Relaxed structures: LaCoC

One point defect at a time was put into LaCoC: Co vacancy; La vacancy; C interstitial. The perfect cell has 24 atoms. Its lattice was held, and the atoms relaxed.

LaCoC (P42/mmc), relaxed in r2SCAN:
{"group": "P4_2/mmc", "cell": {"a": 3.646, "c": 7.745}, "sites": [["C", "2c", 0, 0.5, 0], ["Co", "2b", 0.5, 0.5, 0], ["La", "2e", 0, 0, 0.25]]}

A neutral Co vacancy in LaCoC (P42/mmc), 24-atom cell, relaxed in r2SCAN:
{"group": "Immm", "cell": {"a": 7.292, "b": 7.292, "c": 15.49}, "sites": [["C", "4g", 0, 0.2354, 0], ["C", "4h", 0, 0.248, 0.5], ["C", "8m", 0.2497, 0.5, 0.2505], ["Co", "2a", 0, 0, 0], ["Co", "2b", 0, 0.5, 0.5], ["Co", "2c", 0, 0, 0.5], ["Co", "4i", 0, 0, 0.2502], ["Co", "4j", 0, 0.5, 0.2513], ["La", "16o", 0.2474, 0.2498, 0.1246]]}

A neutral Co vacancy in LaCoC (P42/mmc), 24-atom cell, relaxed in PBEsol:
{"group": "Immm", "cell": {"a": 7.25, "b": 7.25, "c": 15.218}, "sites": [["C", "4g", 0, 0.2377, 0], ["C", "4h", 0, 0.2484, 0.5], ["C", "8m", 0.2497, 0.5, 0.2509], ["Co", "2a", 0, 0, 0], ["Co", "2b", 0, 0.5, 0.5], ["Co", "2c", 0, 0, 0.5], ["Co", "4i", 0, 0, 0.2507], ["Co", "4j", 0, 0.5, 0.253], ["La", "16o", 0.2471, 0.2502, 0.1246]]}

A neutral La vacancy in LaCoC (P42/mmc), 24-atom cell, relaxed in r2SCAN:
{"group": "I-4m2", "cell": {"a": 7.292, "c": 15.49}, "sites": [["C", "8i", 0, 0.2297, 0.3662], ["C", "8i", 0, 0.276, 0.8804], ["Co", "16j", 0.2055, 0.2511, 0.6287], ["La", "2b", 0, 0, 0.5], ["La", "2c", 0, 0.5, 0.25], ["La", "2d", 0, 0.5, 0.75], ["La", "4e", 0, 0, 0.2281], ["La", "4f", 0, 0.5, 0.0114]]}

A neutral La vacancy in LaCoC (P42/mmc), 24-atom cell, relaxed in PBEsol:
{"group": "I-4m2", "cell": {"a": 7.25, "c": 15.218}, "sites": [["C", "8i", 0, 0.2274, 0.3649], ["C", "8i", 0, 0.2781, 0.8813], ["Co", "16j", 0.2022, 0.2509, 0.6291], ["La", "2b", 0, 0, 0.5], ["La", "2c", 0, 0.5, 0.25], ["La", "2d", 0, 0.5, 0.75], ["La", "4e", 0, 0, 0.2264], ["La", "4f", 0, 0.5, 0.0128]]}

A neutral C interstitial in LaCoC (P42/mmc), 24-atom cell, relaxed in r2SCAN:
25
Lattice="0 7.2919 0 -7.2919 0 0 3.646 3.646 7.7448" pbc="T T T"
C -3.699 1.799 0.003
Co -5.52 1.705 0.059
C -0.057 1.729 0.115
Co -1.875 1.812 0.068
La -3.466 7.135 1.78
La -3.859 3.601 1.903
La -0.224 3.681 1.936
La 0.14 7.246 2.009
Co 1.571 2.285 3.872
C -2.034 3.609 3.872
C 1.624 4.082 3.872
Co -1.928 5.401 3.872
Co -5.371 5.792 3.872
C -1.824 7.192 3.872
C -5.093 7.706 3.872
C -4.105 8.702 3.872
Co -2.236 9.017 3.872
La 0.14 7.246 5.736
La -3.859 3.601 5.842
La -0.224 3.681 5.809
La -3.466 7.135 5.965
C -0.057 9.021 7.63
Co 1.772 8.997 7.686
Co -1.875 9.104 7.676
C 3.593 9.091 7.742

A neutral C interstitial in LaCoC (P42/mmc), 24-atom cell, relaxed in PBEsol:
25
Lattice="0 7.2503 0 -7.2503 0 0 3.6251 3.6251 7.6091" pbc="T T T"
C -3.683 1.792 0.007
Co -5.493 1.685 0.065
C -0.062 1.713 0.12
Co -1.868 1.81 0.072
La -3.443 7.089 1.75
La -3.838 3.585 1.872
La -0.221 3.662 1.899
La 0.14 7.197 1.978
Co 1.554 2.258 3.805
C -2.018 3.59 3.805
C 1.608 4.051 3.805
Co -1.917 5.379 3.805
Co -5.34 5.761 3.805
C -1.805 7.17 3.805
C -5.058 7.658 3.805
C -4.067 8.657 3.805
Co -2.209 8.978 3.805
La 0.14 7.197 5.631
La -3.838 3.585 5.737
La -0.221 3.662 5.71
La -3.443 7.089 5.859
Co 1.757 8.935 7.544
C -0.062 8.964 7.489
Co -1.868 9.06 7.537
C 3.568 9.043 7.602
